Relaxed surfaces of MgNi2Si2 (I4/mmm)

Miller indices refer to the conventional cell with roughly a = 3.8 Å, c = 9.6 Å. A slab's termination, or an adsorbate's site, needn't be the most stable one. Unless it was free, the lattice is the bulk crystal's, which may come from another functional.

A (103) slab (3 Mg, 6 Ni and 6 Si atoms), relaxed in RPBE:
15
Lattice="3.904 0 0 -1.952 7.5579 0 0 0 20.4901" pbc="T T F"
Si 0.003 6.848 7.379
Ni 1.954 1.574 7.51
Mg 1.953 4.612 8.04
Si 0.002 2.43 8.08
Ni 0.002 0.045 8.274
Ni 0 6.033 9.536
Si 0 3.761 10.043
Mg 1.952 1.508 10.245
Si 1.952 6.813 10.447
Ni 1.952 4.541 10.954
Ni -0.002 2.971 12.216
Si -0.002 0.586 12.41
Mg -0.001 5.962 12.45
Ni 1.95 1.442 12.981
Si 1.949 3.726 13.111

A (103) slab with H added as an adsorbate (1 H, 6 Mg, 12 Ni and 12 Si atoms), relaxed in RPBE with the first 16 atoms held:
31
Lattice="1.952 7.5579 0 -7.8081 0 0 0 0 20.4901" pbc="T T F"
Si -3.901 6.848 6.129
Si 0.003 6.848 6.129
Ni -5.854 1.574 6.26
Ni -1.95 1.574 6.26
Si -3.902 2.43 6.83
Si 0.002 2.43 6.83
Mg -5.856 4.612 6.79
Mg -1.951 4.612 6.79
Ni -3.902 0.045 7.024
Ni 0.002 0.045 7.024
Ni -3.904 6.033 8.286
Ni 0 6.033 8.286
Si -3.904 3.761 8.793
Si 0 3.761 8.793
Mg -5.856 1.508 8.995
Mg -1.952 1.508 8.995
Si -5.857 6.778 9.2
Si -1.952 6.818 9.192
Ni -1.952 4.542 9.668
Ni -5.857 4.511 9.813
Ni -3.926 3.022 10.998
Ni 0.02 3.023 10.996
Si -3.909 0.629 11.135
Si 0.003 0.627 11.125
Mg -3.892 5.981 11.173
Mg -0.013 5.985 11.171
Ni -5.859 1.475 11.726
Ni -1.951 1.465 11.711
Si -1.952 3.746 11.833
Si -5.858 3.776 12.023
H -5.862 4.478 13.372

A (103) slab with H added as an adsorbate (1 H, 6 Mg, 12 Ni and 12 Si atoms), relaxed in RPBE with the first 16 atoms held:
31
Lattice="1.952 7.5579 0 -7.8081 0 0 0 0 20.4901" pbc="T T F"
Si -3.901 6.848 6.129
Si 0.003 6.848 6.129
Ni -5.854 1.574 6.26
Ni -1.95 1.574 6.26
Si -3.902 2.43 6.83
Si 0.002 2.43 6.83
Mg -5.856 4.612 6.79
Mg -1.951 4.612 6.79
Ni -3.902 0.045 7.024
Ni 0.002 0.045 7.024
Ni -3.904 6.033 8.286
Ni 0 6.033 8.286
Si -3.904 3.761 8.793
Si 0 3.761 8.793
Mg -5.856 1.508 8.995
Mg -1.952 1.508 8.995
Si -5.855 6.78 9.206
Si -1.954 6.837 9.196
Ni -1.952 4.57 9.662
Ni -5.855 4.484 9.759
Ni -3.902 2.968 10.935
Ni -0.005 2.97 10.928
Si -3.921 0.587 11.178
Si 0.014 0.585 11.152
Mg -3.9 5.947 11.234
Mg -0.006 5.957 11.217
Ni -1.95 1.436 11.687
Ni -5.862 1.431 11.815
Si -1.953 3.712 11.815
Si -5.859 3.701 11.954
H -5.863 2.566 13.141

A (103) slab with S added as an adsorbate (6 Mg, 12 Ni, 1 S and 12 Si atoms), relaxed in RPBE with the first 16 atoms held:
31
Lattice="1.952 7.5579 0 -7.8081 0 0 0 0 20.4901" pbc="T T F"
Si -3.901 6.848 6.129
Si 0.003 6.848 6.129
Ni -5.854 1.574 6.26
Ni -1.95 1.574 6.26
Si -3.902 2.43 6.83
Si 0.002 2.43 6.83
Mg -5.856 4.612 6.79
Mg -1.951 4.612 6.79
Ni -3.902 0.045 7.024
Ni 0.002 0.045 7.024
Ni -3.904 6.033 8.286
Ni 0 6.033 8.286
Si -3.904 3.761 8.793
Si 0 3.761 8.793
Mg -5.856 1.508 8.995
Mg -1.952 1.508 8.995
Si -5.858 6.787 9.216
Si -1.948 6.802 9.206
Ni -5.853 4.504 9.711
Ni -1.956 4.547 9.714
Ni -3.914 2.972 10.954
Ni 0.01 3.034 10.968
Si 0.006 0.695 11.064
Si -3.908 0.565 11.177
Mg -4.002 6.011 11.414
Mg 0.111 6.012 11.422
Ni -5.852 1.485 11.724
Ni -1.954 1.456 11.716
Si -1.965 3.719 11.843
Si -5.838 3.754 11.919
S -5.83 5.388 13.271

A (103) slab with S added as an adsorbate (6 Mg, 12 Ni, 1 S and 12 Si atoms), relaxed in RPBE with the first 16 atoms held:
31
Lattice="1.952 7.5579 0 -7.8081 0 0 0 0 20.4901" pbc="T T F"
Si -3.901 6.848 6.129
Si 0.003 6.848 6.129
Ni -5.854 1.574 6.26
Ni -1.95 1.574 6.26
Si -3.902 2.43 6.83
Si 0.002 2.43 6.83
Mg -5.856 4.612 6.79
Mg -1.951 4.612 6.79
Ni -3.902 0.045 7.024
Ni 0.002 0.045 7.024
Ni -3.904 6.033 8.286
Ni 0 6.033 8.286
Si -3.904 3.761 8.793
Si 0 3.761 8.793
Mg -5.856 1.508 8.995
Mg -1.952 1.508 8.995
Si -5.852 6.799 9.2
Si -1.956 6.82 9.199
Ni -5.855 4.522 9.742
Ni -1.953 4.539 9.736
Ni 0.007 2.832 10.82
Si -3.91 0.679 11.112
Ni -3.902 3.114 11.088
Si 0.015 0.548 11.189
Mg -3.882 6 11.188
Mg -0.028 6.147 11.217
Ni -5.854 1.456 11.74
Ni -1.946 1.465 11.694
Si -5.991 3.734 11.898
Si -1.811 3.737 11.891
S -0.016 4.559 13.162
